Relaxed structures: Pm-3n Cr3Si(111) on P-3m1 ZrS2(0001)

1 cell of Cr3Si(111) on 3 of ZrS2(0001), with [1-10] along [1-100]; the film is strained by +0.9% and +0.9% in the plane and −0.3% along its normal. The learned potential PET-MAD placed the film on the substrate, for up to three pairs of terminations. DFT then relaxed up to 6 Å on each side of the interface, with the rest of the substrate held and the rest of the film rigid, and the same atoms of each slab alone.

The interface (27 Cr, 24 S, 9 Si and 12 Zr atoms), relaxed in r2SCAN+rVV10:
72
Lattice="0 6.3703 0 -5.5168 -3.1851 0 0 0 46.08" pbc="T T F"
S -1.84 1.054 6.859
S -3.679 4.239 6.859
S -0.001 4.239 6.859
Zr -3.682 -0.012 8.297
Zr -1.843 3.173 8.297
Zr -0.004 6.358 8.297
S -3.678 2.12 9.731
S 0 2.119 9.731
S -1.839 5.305 9.731
S -3.678 -2.123 12.653
S -1.839 1.062 12.653
S 0 4.247 12.653
Zr -3.678 0 14.093
Zr 0 0 14.093
Zr -1.839 3.185 14.093
S -1.839 -1.062 15.534
S -3.678 2.123 15.534
S 0 2.123 15.534
S -3.678 -2.123 18.509
S -1.839 1.062 18.509
S 0 4.247 18.509
Zr -3.678 0 19.95
Zr 0 0 19.95
Zr -1.839 3.185 19.95
S -1.839 -1.062 21.391
S -3.678 2.123 21.391
S 0 2.123 21.391
S -3.748 -2.053 24.336
S -1.858 1.003 24.337
S -5.45 1.11 24.336
Zr -1.849 3.206 25.478
Zr -0.008 0.02 25.815
Zr -3.686 0.022 25.913
S -3.46 2.209 27.332
S -0.176 2.306 27.332
S -1.902 5.102 27.333
Cr -4.088 -2.16 28.262
Cr -1.592 0.76 28.264
Cr -5.371 1.458 28.259
Si -3.683 0.021 29.135
Cr -0.501 2.382 29.639
Cr -3.227 2.453 29.638
Cr -1.805 4.778 29.64
Si -0.005 0.019 30.17
Cr -3.682 -1.587 30.913
Cr -5.074 0.822 30.914
Cr -2.293 0.825 30.915
Si -1.845 3.206 31.534
Cr -1.376 -0.78 32.169
Cr -0.015 1.605 32.169
Cr -4.145 2.418 32.169
Si -3.684 0.019 32.842
Cr -1.837 1.615 33.457
Cr -3.225 3.993 33.462
Cr -0.473 4.006 33.461
Si -0.006 0.019 34.101
Cr -5.07 -0.797 34.76
Cr -2.284 -0.774 34.761
Cr -3.696 1.627 34.761
Si -1.843 3.205 35.43
Cr -4.163 -2.362 36.02
Cr -1.383 0.796 36.02
Cr -5.507 1.624 36.022
Si -3.684 0.02 36.604
Cr -3.184 2.317 37.388
Cr -0.405 2.489 37.396
Cr -1.944 4.809 37.393
Si -0.004 0.021 37.906
Cr -3.67 -1.553 38.487
Cr -5.053 0.794 38.487
Cr -2.325 0.819 38.487
Si -1.85 3.204 39.256

The strained slab of Pm-3n Cr3Si(111) alone (27 Cr and 9 Si atoms), relaxed in r2SCAN+rVV10:
36
Lattice="0 6.3703 0 -5.5168 -3.1851 0 0 0 24" pbc="T T F"
Cr -4.201 -2.343 6.616
Cr -1.381 0.755 6.616
Cr -5.472 1.648 6.614
Si -3.684 0.019 7.046
Cr -0.519 2.307 7.624
Cr -3.284 2.503 7.622
Cr -1.732 4.803 7.621
Si -0.006 0.018 8.478
Cr -3.686 -1.54 9.015
Cr -5.036 0.8 9.016
Cr -2.333 0.8 9.018
Si -1.847 3.207 9.583
Cr -5.511 -1.549 10.29
Cr -1.414 -0.776 10.29
Cr -4.131 2.382 10.29
Si -3.686 0.018 10.969
Cr -1.844 1.63 11.565
Cr -3.21 3.988 11.566
Cr -0.485 3.994 11.566
Si -0.007 0.02 12.206
Cr -5.072 -0.797 12.865
Cr -2.285 -0.774 12.867
Cr -3.697 1.628 12.866
Si -1.845 3.205 13.536
Cr -4.164 -2.361 14.125
Cr -1.384 0.796 14.126
Cr -5.509 1.624 14.127
Si -3.685 0.02 14.709
Cr -3.185 2.317 15.493
Cr -0.407 2.489 15.501
Cr -1.945 4.809 15.498
Si -0.005 0.022 16.011
Cr -3.671 -1.553 16.592
Cr -5.054 0.794 16.592
Cr -2.326 0.819 16.592
Si -1.851 3.204 17.361

The interface (27 Cr, 24 S, 9 Si and 12 Zr atoms), relaxed in r2SCAN+rVV10:
72
Lattice="0 6.3703 0 -5.5168 -3.1851 0 0 0 46.08" pbc="T T F"
S -1.84 1.054 6.733
S -3.679 4.239 6.733
S -0.001 4.239 6.733
Zr -3.682 -0.012 8.171
Zr -1.843 3.173 8.171
Zr -0.004 6.358 8.171
S -3.678 2.12 9.605
S 0 2.119 9.605
S -1.839 5.305 9.605
S -3.678 -2.123 12.527
S -1.839 1.062 12.527
S 0 4.247 12.527
Zr -3.678 0 13.968
Zr 0 0 13.968
Zr -1.839 3.185 13.968
S -1.839 -1.062 15.408
S -3.678 2.123 15.408
S 0 2.123 15.408
S -3.678 -2.123 18.384
S -1.839 1.062 18.384
S 0 4.247 18.384
Zr -3.678 0 19.824
Zr 0 0 19.824
Zr -1.839 3.185 19.824
S -1.839 -1.062 21.265
S -3.678 2.123 21.265
S 0 2.123 21.265
S -1.87 1.21 24.204
S -3.542 4.201 24.204
S -0.115 4.155 24.204
Zr -0.004 0.004 25.341
Zr -3.682 0.003 25.457
Zr -1.843 3.188 25.998
S -5.308 -1.223 27.058
S -1.807 -0.792 27.057
S -3.932 2.024 27.058
Si -1.847 3.19 28.785
Cr -5.411 -1.619 29.38
Cr -1.416 -0.68 29.374
Cr -4.229 2.31 29.378
Si -3.682 0.004 30.004
Cr -1.753 1.56 30.549
Cr -3.3 3.924 30.554
Cr -0.478 4.08 30.552
Si -0.007 0.003 31.303
Cr -5.054 -0.8 31.902
Cr -2.304 -0.784 31.904
Cr -3.695 1.591 31.906
Si -1.844 3.187 32.474
Cr -4.136 -2.374 33.179
Cr -1.402 0.797 33.181
Cr -5.514 1.583 33.179
Si -3.685 0.001 33.831
Cr -3.225 2.391 34.461
Cr -0.465 2.391 34.462
Cr -1.845 4.781 34.462
Si -0.006 0.002 35.085
Cr -3.694 -1.614 35.733
Cr -5.079 0.819 35.734
Cr -2.278 0.801 35.732
Si -1.847 3.187 36.406
Cr -5.513 -1.61 37.021
Cr -1.374 -0.775 37.02
Cr -4.166 2.392 37.023
Si -3.685 0.002 37.52
Cr -1.974 1.59 38.386
Cr -0.401 3.873 38.379
Cr -3.164 4.095 38.387
Si -0.011 0.002 38.953
Cr -5.005 -0.777 39.403
Cr -2.353 -0.749 39.404
Cr -3.699 1.533 39.404

The strained slab of Pm-3n Cr3Si(111) alone (27 Cr and 9 Si atoms), relaxed in r2SCAN+rVV10:
36
Lattice="0 6.3703 0 -5.5168 -3.1851 0 0 0 24" pbc="T T F"
Si -1.847 3.188 6.657
Cr -5.473 -1.608 7.388
Cr -1.393 -0.739 7.383
Cr -4.193 2.359 7.387
Si -3.684 0.003 7.96
Cr -1.736 1.581 8.484
Cr -3.294 3.897 8.486
Cr -0.508 4.089 8.486
Si -0.009 0.003 9.259
Cr -5.049 -0.798 9.863
Cr -2.312 -0.778 9.864
Cr -3.699 1.583 9.866
Si -1.846 3.188 10.437
Cr -4.132 -2.37 11.119
Cr -1.41 0.8 11.121
Cr -5.514 1.577 11.118
Si -3.687 0.001 11.796
Cr -3.227 2.391 12.416
Cr -0.466 2.391 12.417
Cr -1.847 4.781 12.417
Si -0.008 0.002 13.04
Cr -3.696 -1.614 13.688
Cr -5.08 0.819 13.689
Cr -2.28 0.801 13.687
Si -1.849 3.187 14.36
Cr -5.515 -1.61 14.976
Cr -1.376 -0.775 14.975
Cr -4.167 2.392 14.978
Si -3.687 0.002 15.475
Cr -1.976 1.59 16.341
Cr -0.403 3.873 16.334
Cr -3.166 4.095 16.341
Si -0.012 0.001 16.907
Cr -5.006 -0.777 17.358
Cr -2.355 -0.749 17.359
Cr -3.701 1.533 17.359
